Relaxed structures from a DFT study of these cases:
- an O vacancy with 2 N in place of 2 O beside it near the interface of amorphous Al2O3 on amorphous InGaZnO4
- an O vacancy near the interface of amorphous Al2O3 on amorphous InGaZnO4

They can include metastable forms and reference structures, such as a clean host or a free molecule. Learned potentials proposed many of the starting structures, and made any amorphous part.

A periodic cell (Al52Ga20In20N2O155Zn20, charge +4), relaxed in r2SCAN:
269
Lattice="11 0 0 0 11 0 0 0 25.6374" pbc="T T T"
O 7.494 9.447 0.077
In 2.597 3.899 0.548
Zn 6.917 0.205 0.624
Zn 3.565 0.478 0.698
Ga 8.057 3.619 0.684
O 6.159 7.301 0.882
In 3.553 7.49 1.044
O 3.943 5.431 1.123
Ga 5.793 5.401 1.113
O 1.321 7.385 1.055
O 6.044 3.212 1.215
O 8.938 5.197 1.266
O 3.262 9.625 1.434
O 0.23 0.77 1.513
Zn 1.317 9.392 1.514
In 10.864 5.977 1.639
O 3.059 2.155 1.655
Zn 10.934 2.737 1.657
O 9.044 2.508 1.759
In 7.712 8.575 1.967
O 5.61 0.275 2.209
O 1.009 4.26 2.195
O 8.516 10.488 2.456
Ga 5.763 2.059 2.605
O 9.357 7.431 2.69
Ga 10.225 0.036 2.863
O 6.324 5.462 2.954
O 4.199 7.573 3.067
Zn 8.343 5.637 3.203
O 0.364 9.553 3.314
In 4.262 9.755 3.326
Ga 2.784 1.944 3.466
O 0.829 6.549 3.621
O 6.354 9.053 3.625
Zn 8.893 2.66 3.71
O 7.097 1.984 3.889
O 4.527 2.613 3.889
O 2.881 0.209 3.968
Ga 1.308 4.711 4.043
Ga 10.601 7.948 3.998
Zn 4.946 4.569 4.098
Zn 2.722 7.051 4.228
In 7.349 10.872 4.219
O 10.062 1.143 4.328
O 9.393 4.409 4.311
In 5.917 7.147 4.412
O 1.547 2.859 4.459
O 3.136 5.135 4.552
Zn 1.575 10.116 4.919
O 7.827 6.7 5.123
O 2.961 8.756 5.07
Ga 5.574 2.269 5.546
O 8.644 9.924 5.541
O 6.128 4.056 5.614
O 6.119 0.531 5.783
Zn 0.067 2.984 5.85
O 10.628 8.085 5.782
O 0.851 4.894 5.933
In 8.314 4.77 6.069
O 4.958 6.775 6.201
In 9.765 0.456 6.383
In 2.743 4.029 6.484
O 3.99 2.264 6.601
O 9.355 2.599 6.643
In 8.641 8.107 6.677
O 0.834 10.706 6.653
Zn 0.28 6.516 6.802
In 3.77 8.268 6.987
Zn 2.616 0.891 7.203
O 1.356 2.551 7.321
O 9.429 6.208 7.42
O 4.029 10.348 7.356
Zn 5.654 5.364 7.452
O 1.716 7.675 7.626
In 6.323 10.767 7.694
O 6.988 8.756 7.801
O 7.395 4.417 7.9
Ga 0.794 9.3 7.904
O 8.444 0.389 8.068
O 4.006 4.464 8.051
O 6.079 1.828 8.52
In 8.114 2.512 8.478
Ga 4.412 2.678 8.566
O 10.095 9.01 8.606
In 0.382 3.067 9.111
Zn 8.542 5.495 9.086
O 4.17 8.311 9.098
O 3.315 1.169 9.172
O 5.934 6.118 9.307
Ga 3.852 10.201 9.271
O 1.91 9.753 9.367
O 10.965 1.079 9.546
O 9.477 3.754 9.588
Zn 2.266 7.614 9.63
In 6.297 8.142 9.691
O 5.695 10.398 9.809
In 9.35 10.896 9.942
O 1.912 3.939 10.081
Zn 1.639 0.46 10.218
O 8.355 7.069 10.236
Ga 10.031 7.887 10.159
O 4.69 3.389 10.383
Ga 4.761 5.271 10.417
O 0.538 6.916 10.402
Zn 6.118 1.288 10.517
O 8.074 1.5 10.538
O 3.259 6.417 10.814
Ga 3.063 2.966 11.247
O 9.818 9.385 11.29
In 1.403 5.383 11.644
O 2.21 1.431 11.722
In 9.168 2.853 11.723
O 3.445 9.418 11.797
Zn 7.587 6.317 11.985
Ga 4.283 7.546 11.995
O 5.95 8.522 11.967
O 10.94 3.837 12.123
O 5.499 5.967 12.06
O 5.269 1.277 12.232
O 8.143 4.56 12.392
Zn 5.07 10.374 12.393
O 2.986 4.21 12.562
O 10.19 1.188 12.764
Ga 1.005 1.361 13.085
Ga 9.874 8.957 13.091
O 8.379 7.767 13.224
Ga 2.345 9.191 13.293
O 0.631 8.299 13.397
Zn 4.446 4.929 13.474
O 3.293 7.425 13.519
Ga 6.014 2.087 13.671
O 7.878 2.257 13.766
O 0.851 5.598 13.752
Ga 6.779 8.492 13.759
Al 0.036 4.072 13.872
O 1.566 10.815 13.889
O 6.335 10.246 14.047
O 5.946 3.877 14.08
Al 7.814 4.129 14.076
O 1.009 2.686 14.334
O 9.549 9.981 14.561
Al 0.789 7.044 14.667
In 9.394 1.109 14.771
O 9.54 4.012 14.84
O 7.521 5.641 15.06
O 3.205 9.333 15.083
O 5.806 7.678 15.221
O 4.194 5.777 15.338
Al 3.754 7.607 15.305
O 5.392 1.508 15.359
Al 6.276 0.002 15.642
O 10.317 7.302 15.58
Al 2.015 10.527 15.607
O 3.117 3.472 15.812
Al 5.888 5.747 15.843
O 2.073 6.89 15.859
Al 8.767 6.538 15.987
Al 9.901 9.034 16.032
Al 1.423 2.617 16.092
Al 2.562 5.123 16.089
O 7.918 0.387 16.197
O 2.261 1.087 16.28
O 8.267 8.274 16.329
O 0.539 9.747 16.323
O 10.569 1.994 16.426
Al 4.666 2.844 16.362
O 0.763 4.361 16.443
Al 9.896 3.697 16.68
O 5.798 4.176 16.816
O 5.645 9.84 16.8
Al 6.591 8.268 16.897
O 8.156 2.961 17.171
O 9.023 5.277 17.235
O 4.071 7.772 17.262
O 6.702 6.442 17.401
Al 7.359 4.458 17.628
Al 7.995 1.313 17.69
O 2.791 10.266 17.688
Al 4.256 9.42 17.782
O 4.316 2.017 17.872
O 2.702 5.293 17.872
Al 1.029 9.705 18.021
Al 2.678 1.149 18.102
O 1.569 2.618 18.108
Al 2.738 7 18.146
Al 1.197 4.411 18.445
O 1.424 8.085 18.55
O 10.216 9.182 18.476
O 6.552 0.728 18.55
O 10.339 3.599 18.619
O 9.377 0.954 18.721
Al 10.954 1.903 18.74
O 6.856 8.591 18.683
O 0.912 0.289 18.831
O 0.203 5.861 18.9
Al 7.29 6.882 19.127
Al 10.743 7.552 19.244
Al 9.557 5.17 19.268
Al 5.146 1.656 19.392
O 7.591 4.8 19.384
O 9.014 6.944 19.414
Al 6.475 10.169 19.542
Al 9.506 10.41 19.535
O 4.696 9.454 19.575
O 3.375 1.008 19.869
O 3.346 6.995 19.899
O 1.991 4.284 20.225
O 5.922 6.427 20.222
O 5.973 2.903 20.436
O 8.008 10.308 20.404
O 0.522 1.945 20.588
Al 1.104 0.204 20.668
Al 6.193 4.704 20.749
Al 5.029 7.904 20.663
O 2.247 9.79 20.721
O 5.625 0.427 20.774
Al 3.081 5.488 20.873
O 0.329 7.629 20.946
O 10.483 10.522 20.948
Al 3.89 10.608 20.87
O 9.859 5.014 21.138
Al 2.135 8.007 21.058
Al 1.413 3.151 21.432
O 6.339 8.707 21.55
O 4.452 4.698 21.678
Al 6.539 1.699 21.779
Al 0.295 5.997 21.893
O 3.809 8.259 21.939
O 2.076 6.36 22.02
Al 7.575 9.775 22.014
O 8.244 2.319 22.108
Al 8.814 4.046 22.147
O 7.26 4.923 22.259
O 2.716 2.459 22.49
O 1.1 0.189 22.57
O 3.929 -0.001 22.696
O 0.711 4.221 22.652
Al 10.406 10.677 22.682
O 9.111 9.4 22.831
Al 4.148 3.43 22.911
O 6.914 0.163 22.959
O 5.65 2.518 23.107
Al 2.515 0.851 23.29
O 10.771 6.753 23.476
Al 4.189 7.893 23.58
Al 8.709 1.989 23.821
Al 6.922 5.79 23.762
Al 9.527 7.982 23.764
Al 5.338 10.847 23.758
O 9.386 3.725 23.87
O 5.506 6.781 23.928
O 10.001 0.818 24.022
O 7.985 7.215 24.169
Al 0.119 4.027 24.271
O 5.191 9.192 24.345
O 2.81 7.572 24.604
O 4.068 3.521 24.69
Al 1.112 7.06 24.854
N 10.878 8.742 24.907
O 2.149 0.607 24.96
Al 5.721 2.688 24.993
Al 6.527 8.125 24.95
O 7.549 2.08 25.137
O 5.209 0.89 25.199
O 6.762 4.683 25.159
Al 0.402 0.812 25.346
O 0.566 2.685 25.324
O 0.932 5.276 25.267
N 0.289 9.769 25.48

A periodic cell (Al52Ga20In20N2O155Zn20, charge +4), relaxed in r2SCAN:
269
Lattice="11 0 0 0 11 0 0 0 25.6374" pbc="T T T"
O 7.556 9.413 0.09
In 2.671 3.862 0.521
Zn 6.984 0.197 0.606
Zn 3.667 0.433 0.734
Ga 8.08 3.567 0.69
O 0.964 7.386 0.655
O 6.103 7.306 0.859
In 3.782 7.54 1.003
Ga 5.811 5.342 1.108
O 3.962 5.445 1.135
O 6.066 3.183 1.217
O 8.905 5.167 1.264
Zn 1.157 9.235 1.422
O 3.127 9.537 1.439
O 0.302 0.813 1.543
In 10.793 5.994 1.566
O 3.136 2.166 1.669
Zn 10.954 2.754 1.668
O 9.073 2.483 1.778
In 7.702 8.594 1.993
O 5.441 0.237 2.124
O 0.992 4.317 2.124
O 8.483 10.535 2.425
Ga 5.673 2.01 2.571
O 9.306 7.41 2.703
Ga 10.219 0.069 2.816
O 6.333 5.472 2.946
O 4.235 7.589 3.077
Zn 8.332 5.615 3.213
O 0.312 9.538 3.268
In 4.2 9.758 3.335
Ga 2.755 1.943 3.457
O 0.858 6.608 3.487
O 6.354 9.083 3.633
Zn 8.831 2.641 3.706
O 7.044 1.922 3.819
O 4.504 2.607 3.9
O 2.84 0.22 3.993
Ga 1.315 4.748 3.959
Ga 10.583 7.936 3.975
Zn 4.962 4.562 4.08
Zn 2.738 7.052 4.202
O 10.007 1.122 4.327
O 9.363 4.378 4.323
In 7.387 10.863 4.258
O 1.494 2.888 4.381
In 5.928 7.165 4.426
O 3.14 5.138 4.499
Zn 1.515 10.094 4.881
O 7.821 6.704 5.147
O 2.928 8.754 5.052
Ga 5.554 2.257 5.534
O 6.139 4.034 5.592
O 8.666 9.916 5.575
O 6.142 0.541 5.799
Zn 0.015 3.041 5.776
O 0.847 4.933 5.844
O 10.633 8.062 5.754
In 8.286 4.77 6.079
O 4.938 6.774 6.194
In 9.772 0.475 6.404
In 2.72 4.03 6.427
O 3.962 2.259 6.575
O 0.829 10.702 6.639
O 9.342 2.611 6.65
In 8.657 8.107 6.707
Zn 0.284 6.513 6.794
In 3.75 8.272 6.974
Zn 2.587 0.892 7.164
O 1.314 2.574 7.252
O 4.017 10.349 7.334
O 9.44 6.192 7.422
Zn 5.624 5.381 7.471
O 1.709 7.677 7.619
In 6.315 10.767 7.705
O 6.982 8.754 7.812
O 7.366 4.434 7.911
Ga 0.788 9.301 7.897
O 3.969 4.463 8.004
O 8.429 0.398 8.074
O 6.051 1.837 8.511
In 8.085 2.521 8.476
Ga 4.38 2.687 8.538
O 10.08 8.995 8.57
O 3.277 1.179 9.136
In 0.363 3.067 9.059
Zn 8.543 5.49 9.089
O 4.152 8.322 9.087
Ga 3.831 10.214 9.246
O 5.894 6.121 9.32
O 1.894 9.757 9.363
O 10.952 1.073 9.491
O 9.467 3.75 9.579
Zn 2.258 7.621 9.629
In 6.271 8.145 9.694
O 5.664 10.414 9.806
In 9.332 10.916 9.949
O 1.884 3.925 10.063
Ga 10.017 7.885 10.133
Zn 1.615 0.469 10.204
O 8.341 7.069 10.225
O 4.664 3.392 10.358
Ga 4.744 5.271 10.449
O 0.525 6.916 10.383
Zn 6.089 1.311 10.509
O 8.051 1.512 10.538
O 3.243 6.427 10.821
Ga 3.041 2.96 11.23
O 9.819 9.386 11.26
In 1.387 5.38 11.626
O 2.204 1.418 11.715
In 9.163 2.859 11.717
O 3.432 9.422 11.813
Zn 7.577 6.322 11.983
Ga 4.268 7.555 12.005
O 5.938 8.529 11.96
O 10.932 3.841 12.118
O 5.487 5.974 12.075
O 5.258 1.287 12.231
O 8.137 4.565 12.383
Zn 5.06 10.384 12.389
O 2.991 4.217 12.531
O 10.194 1.189 12.744
Ga 1.006 1.353 13.088
Ga 9.872 8.952 13.06
O 8.369 7.779 13.2
Ga 2.34 9.2 13.312
O 0.628 8.299 13.386
Zn 4.433 4.923 13.487
O 3.288 7.43 13.532
Ga 6.015 2.09 13.669
O 0.853 5.595 13.737
O 7.88 2.26 13.754
Ga 6.773 8.501 13.754
Al 0.037 4.069 13.867
O 1.553 10.816 13.917
O 6.335 10.256 14.045
O 5.947 3.88 14.076
Al 7.816 4.134 14.07
O 1.025 2.692 14.322
O 9.548 9.987 14.52
Al 0.791 7.038 14.653
In 9.395 1.115 14.761
O 9.542 4.006 14.834
O 7.529 5.649 15.05
O 3.186 9.329 15.105
O 5.81 7.684 15.22
O 4.202 5.779 15.344
Al 3.748 7.606 15.316
O 5.406 1.513 15.359
Al 6.289 0.008 15.647
O 10.31 7.301 15.552
Al 2.001 10.523 15.643
O 3.126 3.472 15.808
Al 5.9 5.751 15.842
O 2.067 6.881 15.851
Al 8.766 6.538 15.996
Al 9.895 9.037 15.977
Al 1.425 2.613 16.087
Al 2.567 5.121 16.091
O 7.939 0.377 16.199
O 2.264 1.091 16.292
O 8.279 8.286 16.332
O 10.574 1.989 16.399
Al 4.676 2.846 16.362
O 0.771 4.353 16.445
O 0.504 9.758 16.357
Al 9.904 3.682 16.68
O 5.815 4.178 16.811
O 5.64 9.841 16.792
Al 6.597 8.278 16.897
O 8.171 2.941 17.183
O 9.032 5.265 17.228
O 4.067 7.772 17.27
O 6.724 6.449 17.389
Al 7.373 4.44 17.629
Al 8.029 1.289 17.708
O 2.773 10.267 17.688
Al 4.248 9.429 17.773
O 4.332 2.016 17.869
O 2.712 5.293 17.869
Al 2.689 1.152 18.118
O 1.575 2.613 18.124
Al 1.008 9.708 18.062
Al 2.742 6.995 18.163
Al 1.209 4.413 18.444
O 6.572 0.712 18.547
O 10.353 3.597 18.626
O 1.438 8.084 18.561
O 10.25 9.193 18.587
O 6.85 8.586 18.683
O 9.406 0.956 18.762
Al 10.976 1.904 18.795
O 0.914 0.278 18.899
O 0.217 5.862 18.897
Al 7.305 6.883 19.119
Al 9.569 5.174 19.26
Al 10.759 7.552 19.267
Al 5.174 1.653 19.385
O 7.609 4.803 19.379
O 9.028 6.944 19.402
O 4.684 9.46 19.561
Al 6.489 10.156 19.564
Al 9.562 10.433 19.632
O 3.406 1.018 19.866
O 3.339 6.985 19.925
O 2.025 4.309 20.232
O 5.937 6.427 20.214
O 6.003 2.906 20.426
O 8.028 10.316 20.409
O 0.536 1.948 20.605
Al 5.035 7.907 20.627
Al 6.228 4.706 20.748
Al 1.085 0.198 20.758
O 5.647 0.431 20.768
O 2.259 9.795 20.765
Al 3.108 5.494 20.922
Al 3.908 10.62 20.868
O 0.374 7.585 20.967
O 9.866 5.044 21.134
Al 2.159 8.015 21.086
O 10.491 10.489 21.093
Al 1.478 3.131 21.409
O 6.324 8.752 21.493
O 4.499 4.715 21.691
Al 6.594 1.689 21.758
Al 0.32 5.963 21.883
O 3.838 8.241 21.937
Al 7.604 9.752 22.006
O 8.289 2.322 22.093
Al 8.86 4.034 22.137
O 2.109 6.351 22.114
O 7.305 4.912 22.255
O 2.786 2.486 22.479
O 1.164 0.255 22.617
O 0.71 4.189 22.581
O 3.987 10.991 22.694
O 9.045 9.251 22.844
O 6.972 0.163 22.94
Al 4.221 3.435 22.909
Al 10.498 10.514 22.876
O 5.709 2.506 23.089
Al 2.602 0.881 23.296
O 10.879 6.736 23.538
Al 4.312 7.898 23.547
Al 5.407 10.849 23.738
Al 8.774 1.972 23.799
Al 7.007 5.749 23.777
Al 9.604 7.929 23.849
O 9.443 3.727 23.859
O 5.63 6.795 23.874
O 10.058 0.841 24.053
Al 0.202 3.941 24.213
O 8.091 7.116 24.287
O 5.284 9.191 24.337
N 10.83 9.329 24.451
Al 1.367 6.792 24.641
O 2.978 7.526 24.621
O 4.157 3.522 24.683
Al 6.616 8.097 24.936
O 2.318 0.724 24.987
Al 5.786 2.675 24.97
O 7.609 2.08 25.124
O 1.242 5.093 25.086
O 5.306 0.876 25.184
O 6.777 4.647 25.16
O 0.597 2.676 25.343
Al 0.55 0.871 25.359
N 0.314 9.941 25.408

A periodic cell (Al52Ga20In20N2O155Zn20, charge +3, net moment 1 μB), relaxed in r2SCAN:
269
Lattice="11 0 0 0 11 0 0 0 25.6374" pbc="T T T"
Ga 8.378 3.839 0.111
O 7.357 9.335 0.166
N 10.723 9.386 0.266
In 2.592 3.922 0.528
Zn 3.407 0.499 0.75
O 5.723 7.161 0.655
Zn 6.259 10.683 0.808
O 9.12 5.45 0.957
O 1.46 7.438 1.021
O 5.729 3.202 1.147
Ga 5.681 5.271 1.088
In 3.642 7.502 1.067
O 3.833 5.371 1.324
In 8.959 9.086 1.41
Zn 1.284 9.423 1.448
O 0.087 0.877 1.464
O 8.96 2.832 1.544
O 3.187 9.672 1.509
O 2.874 2.155 1.642
In 0.01 6.077 1.607
Zn 10.865 2.857 1.663
O 5.276 0.341 2.238
O 0.969 4.314 2.235
Ga 5.766 2.088 2.55
O 9.523 7.484 2.663
Zn 8.364 5.692 2.809
O 8.641 10.582 2.775
O 6.386 5.561 2.859
Ga 10.347 0.258 3.038
O 4.32 7.701 3.11
O 0.377 9.671 3.36
Ga 2.866 2.012 3.469
Zn 8.756 2.835 3.487
In 4.179 9.854 3.491
O 0.956 6.636 3.625
O 7.082 1.945 3.816
O 4.588 2.713 3.872
Zn 4.973 4.731 4.013
Ga 10.701 7.983 4.024
Ga 1.319 4.785 4.059
O 2.842 0.334 4.151
O 9.238 4.567 4.169
O 10.14 1.584 4.251
Zn 2.849 7.104 4.267
In 6.08 7.406 4.329
O 6.06 9.494 4.365
O 1.699 2.963 4.47
O 3.165 5.206 4.573
In 7.533 10.948 4.56
Zn 1.515 10.136 4.96
O 7.935 7.027 5.134
O 2.931 8.808 5.136
Ga 5.729 2.43 5.509
O 6.184 4.237 5.514
Zn 0.107 2.627 5.644
O 10.769 8.134 5.803
O 0.79 4.843 5.917
In 8.277 5.071 5.924
O 8.937 10.191 5.895
O 5.08 6.822 6.111
O 6.702 1.029 6.175
In 2.754 3.999 6.376
O 4.141 2.303 6.56
In 8.753 8.258 6.747
Zn 0.341 6.493 6.756
O 0.996 10.696 6.755
In 3.956 8.311 6.941
Zn 2.78 0.862 7.059
O 9.738 2.453 7.123
O 1.493 2.455 7.171
In 9.955 0.327 7.306
Zn 5.65 5.384 7.371
O 9.462 6.297 7.389
O 4.23 10.399 7.356
O 1.872 7.576 7.601
O 7.468 4.469 7.767
O 7.021 8.843 7.846
Ga 0.947 9.167 7.817
In 6.394 10.874 7.872
O 3.98 4.504 8.002
In 8.055 2.603 8.546
Ga 4.373 2.717 8.511
O 10.21 9.008 8.467
O 8.35 0.393 8.658
O 6.046 1.943 8.696
In 0.241 3.064 8.724
Zn 8.533 5.602 9.004
O 3.3 1.195 9.114
O 4.25 8.338 9.073
O 5.978 6.091 9.289
O 1.989 9.748 9.324
Ga 3.887 10.235 9.263
O 10.873 1.025 9.361
O 9.505 3.917 9.611
Zn 2.331 7.666 9.591
In 6.33 8.151 9.682
Zn 1.598 0.524 10.01
O 1.627 3.856 10.028
O 5.628 10.476 9.996
Ga 10.025 8.055 10.093
O 8.372 7.159 10.22
O 4.539 3.418 10.373
Ga 4.745 5.281 10.362
O 0.54 7.075 10.386
In 9.318 0.333 10.628
Zn 6.01 1.554 10.628
O 7.949 1.924 10.761
O 3.233 6.415 10.757
Ga 2.884 2.979 11.15
O 9.827 9.449 11.363
In 1.361 5.445 11.465
O 2.096 1.404 11.633
In 9.256 3.284 11.665
O 3.43 9.344 11.806
O 5.411 5.931 12.043
Zn 7.512 6.402 11.959
Ga 4.256 7.516 12.007
O 5.959 8.451 11.974
Zn 5.113 10.357 12.215
O 5.174 1.287 12.308
O 10.821 4.408 12.388
O 10.131 1.306 12.49
O 2.818 4.226 12.479
O 7.978 4.653 12.454
Ga 0.944 1.291 13.028
Ga 9.868 8.848 13.13
O 8.342 7.746 13.26
Ga 2.313 9.121 13.274
Zn 4.312 4.882 13.425
O 0.599 8.129 13.444
O 3.246 7.381 13.533
Ga 5.942 2.083 13.73
Ga 6.738 8.483 13.789
O 1.411 10.72 13.84
O 7.804 2.275 13.888
O 6.327 10.243 14.023
O 5.832 3.882 14.101
Al 7.736 4.13 14.115
Al 0.077 4.16 14.102
O 0.846 2.583 14.306
O 1.243 5.431 14.401
O 9.534 9.97 14.549
In 9.286 1.087 14.767
O 9.475 4.057 14.885
Al 0.796 7.049 14.86
O 3.152 9.332 15.046
O 7.421 5.608 15.101
O 5.722 7.643 15.196
O 4.074 5.745 15.318
Al 3.745 7.61 15.315
O 5.315 1.472 15.393
O 10.239 7.259 15.636
Al 1.908 10.459 15.576
Al 6.212 10.963 15.632
O 2.978 3.401 15.788
Al 5.769 5.662 15.831
Al 2.385 5.088 15.928
Al 8.677 6.477 16.032
Al 1.299 2.515 16.106
O 2.069 7.06 16.081
Al 9.791 9.01 16.069
O 7.853 0.31 16.22
O 2.159 1.003 16.268
O 8.16 8.23 16.316
O 0.469 9.659 16.33
O 10.437 1.901 16.379
Al 4.53 2.797 16.372
O 0.589 4.207 16.516
Al 9.779 3.607 16.728
O 5.68 4.117 16.826
O 5.576 9.804 16.772
Al 6.471 8.205 16.909
O 8.04 2.874 17.206
O 8.924 5.2 17.265
O 4.12 7.747 17.274
O 6.614 6.377 17.396
Al 7.251 4.391 17.628
Al 7.905 1.216 17.731
O 2.712 10.189 17.687
O 2.574 5.224 17.767
Al 4.215 9.406 17.791
O 4.224 1.932 17.87
Al 2.658 6.951 17.982
Al 0.967 9.617 18.036
Al 2.595 1.057 18.112
O 1.465 2.502 18.118
Al 1.124 4.33 18.416
O 10.138 9.095 18.46
O 6.477 0.601 18.611
O 1.372 8.008 18.619
O 9.309 0.871 18.746
O 10.224 3.49 18.657
O 6.777 8.518 18.692
Al 10.876 1.825 18.827
O 0.815 0.188 18.864
O 0.112 5.759 18.926
Al 7.219 6.805 19.117
Al 10.658 7.457 19.249
Al 9.458 5.067 19.312
Al 5.07 1.541 19.381
O 7.496 4.746 19.372
O 8.936 6.866 19.424
O 4.619 9.426 19.562
Al 9.479 10.329 19.562
Al 6.421 10.037 19.68
O 3.327 6.901 19.809
O 3.347 0.905 19.871
O 1.945 4.169 20.18
O 5.936 2.84 20.35
O 5.884 6.373 20.251
O 8 10.254 20.45
O 0.462 1.843 20.62
Al 4.938 7.831 20.578
Al 1.017 0.102 20.708
Al 6.14 4.641 20.728
O 2.16 9.715 20.691
Al 3.041 5.396 20.79
O 5.593 0.367 20.87
O 0.232 7.553 20.945
Al 2.058 7.915 20.942
Al 3.807 10.493 20.903
O 10.423 10.387 21.01
O 9.745 4.899 21.155
Al 1.366 3.067 21.426
O 6.265 8.763 21.392
O 4.393 4.566 21.607
Al 6.506 1.733 21.665
Al 0.236 5.89 21.83
O 3.747 8.256 21.84
O 2.029 6.283 21.914
Al 7.605 9.617 22.029
O 8.211 2.224 22.172
O 7.172 4.774 22.246
Al 8.774 3.954 22.292
O 2.647 2.361 22.492
O 1.061 0.068 22.587
O 0.644 4.142 22.6
O 3.845 10.906 22.721
Al 10.441 10.398 22.774
Al 4.096 3.323 22.875
O 9.098 9.161 22.864
O 5.537 2.291 23.048
O 7.072 0.061 23.074
Al 2.44 0.77 23.323
O 10.723 6.495 23.443
Al 4.191 7.919 23.478
Al 8.301 1.306 23.742
Al 6.819 5.723 23.692
O 5.448 6.742 23.659
Al 5.326 10.88 23.687
Al 9.503 7.707 23.816
O 9.312 4.052 24.015
O 9.919 0.604 24.073
Al 0.087 4.246 24.245
O 7.881 7.117 24.174
O 5.282 9.185 24.21
O 4.061 3.505 24.632
O 2.874 7.646 24.551
Al 1.207 7.136 24.801
N 10.801 8.493 24.889
O 1.974 0.577 24.98
O 7.485 2.171 24.986
Al 5.694 2.631 25.029
Al 6.452 8.008 24.95
O 6.72 4.686 25.134
O 5.121 0.81 25.189
O 1.112 5.334 25.227
Al 0.291 1.03 25.344
O 0.465 2.818 25.262
